Relaxed crystal structures

CaScAlSiO6 (P21/c), relaxed in r2SCAN:
{"group": "P2_1/c", "cell": {"a": 5.457, "b": 8.997, "c": 9.921, "beta": 106.01}, "sites": [["Ca", "4e", 0.2492, 0.1887, 0.4976], ["Sc", "4e", 0.2593, 0.5965, 0.5013], ["Al", "4e", 0.4447, 0.5895, 0.2109], ["Si", "4e", 0.0592, 0.5939, 0.7925], ["O", "4e", 0.0177, 0.0916, 0.8792], ["O", "4e", 0.0342, 0.7457, 0.3604], ["O", "4e", 0.1334, 0.5141, 0.1487], ["O", "4e", 0.3483, 0.5271, 0.8552], ["O", "4e", 0.4645, 0.0909, 0.1066], ["O", "4e", 0.4666, 0.7447, 0.6287]]}

Y2ScAlO6 (P21/c), relaxed in r2SCAN:
{"group": "P2_1/n", "cell": {"a": 5.293, "b": 5.548, "c": 7.632, "beta": 89.71}, "sites": [["Y", "4e", 0.9832, 0.062, 0.2502], ["Sc", "2b", 0.5, 0, 0], ["Al", "2c", 0, 0.5, 0], ["O", "4e", 0.108, 0.461, 0.2383], ["O", "4e", 0.7081, 0.3116, 0.0544], ["O", "4e", 0.1848, 0.2083, 0.9416]]}

ScZr3O3N3 (R-3), relaxed in r2SCAN:
{"group": "R-3", "cell": {"a": 9.075, "c": 10.746}, "sites": [["Zr", "18f", 0.0497, 0.2711, 0.2115], ["Sc", "3a", 0, 0, 0], ["Sc", "3b", 0, 0, 0.5], ["N", "18f", 0.0219, 0.2242, 0.4015], ["O", "18f", 0.1861, 0.1553, 0.1263]]}

Y2ScZrO5N (P21), relaxed in r2SCAN:
{"group": "P2_1", "cell": {"a": 5.506, "b": 5.713, "c": 8.082, "beta": 89.96}, "sites": [["Y", "2a", 0.7574, 0.062, -0.0002], ["Y", "2a", 0.7629, 0.9595, 0.4989], ["Sc", "2a", 0.2525, 0.0224, 0.7499], ["Zr", "2a", 0.7483, 0.5221, 0.7549], ["N", "2a", 0.8494, 0.4671, -0.0021], ["O", "2a", 0.6218, 0.58, 0.4993], ["O", "2a", 0.4136, 0.356, 0.7918], ["O", "2a", 0.0551, 0.7192, 0.6777], ["O", "2a", 0.9392, 0.22, 0.6772], ["O", "2a", 0.5822, 0.8527, 0.7954]]}

Y2ScZrO5N (P31m), relaxed in r2SCAN:
{"group": "P31m", "cell": {"a": 6.234, "c": 12.19}, "sites": [["Y", "1a", 0, 0, 0.271], ["Y", "1a", 0, 0, 0.7654], ["Y", "2b", "1/3", "2/3", 0.231], ["Y", "2b", "1/3", "2/3", 0.7269], ["Zr", "3c", 0.3334, 0, -0.0044], ["Sc", "3c", 0.666, 0, 0.4954], ["N", "1a", 0, 0, 0.9701], ["N", "2b", "1/3", "2/3", 0.0165], ["O", "1a", 0, 0, 0.4709], ["O", "2b", "1/3", "2/3", 0.516], ["O", "3c", 0.3062, 0, 0.1681], ["O", "3c", 0.3602, 0, 0.8246], ["O", "3c", 0.6912, 0, 0.6627], ["O", "3c", 0.6411, 0, 0.33]]}

Y3ScO6 (R3), relaxed in r2SCAN:
{"group": "R3", "cell": {"a": 5.673, "c": 14.798}, "sites": [["Sc", "3a", 0, 0, 0.352], ["Y", "3a", 0, 0, 0.1369], ["Y", "3a", 0, 0, 0.6394], ["Y", "3a", 0, 0, 0.8573], ["O", "9b", 0.2894, 0.0082, 0.2518], ["O", "9b", 0.7116, 0.0264, 0.7484]]}

Y3ScO6 (Pm), relaxed in r2SCAN:
{"group": "Pm", "cell": {"a": 13.819, "b": 3.42, "c": 8.498, "beta": 101.76}, "sites": [["Y", "1a", 0.635, 0, 0.49], ["Y", "1a", 0.3627, 0, 0.5103], ["Y", "1b", 0.1345, 0.5, 0.4906], ["Y", "1b", 0.8674, 0.5, 0.5209], ["Y", "1a", 0.6917, 0, 0.1431], ["Y", "1a", 0.3126, 0, 0.8689], ["Y", "1b", 0.1854, 0.5, 0.1327], ["Y", "1b", 0.8199, 0.5, 0.8784], ["Sc", "1a", 0.9722, 0, 0.1913], ["Sc", "1a", 0.0319, 0, 0.819], ["Sc", "1b", 0.4695, 0.5, 0.1878], ["Y", "1b", 0.5347, 0.5, 0.8188], ["O", "1a", 0.1211, 0, 0.2768], ["O", "1a", 0.8816, 0, 0.731], ["O", "1b", 0.621, 0.5, 0.2828], ["O", "1b", 0.3732, 0.5, 0.7234], ["O", "1a", 0.8353, 0, 0.0517], ["O", "1a", 0.1701, 0, 0.9588], ["O", "1b", 0.3308, 0.5, 0.0449], ["O", "1b", 0.6808, 0.5, 0.9751], ["O", "1a", 0.789, 0, 0.3898], ["O", "1a", 0.2101, 0, 0.6216], ["O", "1b", 0.2848, 0.5, 0.3803], ["O", "1b", 0.7116, 0.5, 0.6313], ["O", "1a", 0.4645, 0, 0.3259], ["O", "1a", 0.528, 0, 0.6539], ["O", "1b", 0.9681, 0.5, 0.3358], ["O", "1b", 0.033, 0.5, 0.6751], ["O", "1b", 0.002, 0.5, 0.0044], ["O", "1a", 0.5032, 0, 0.0042]]}
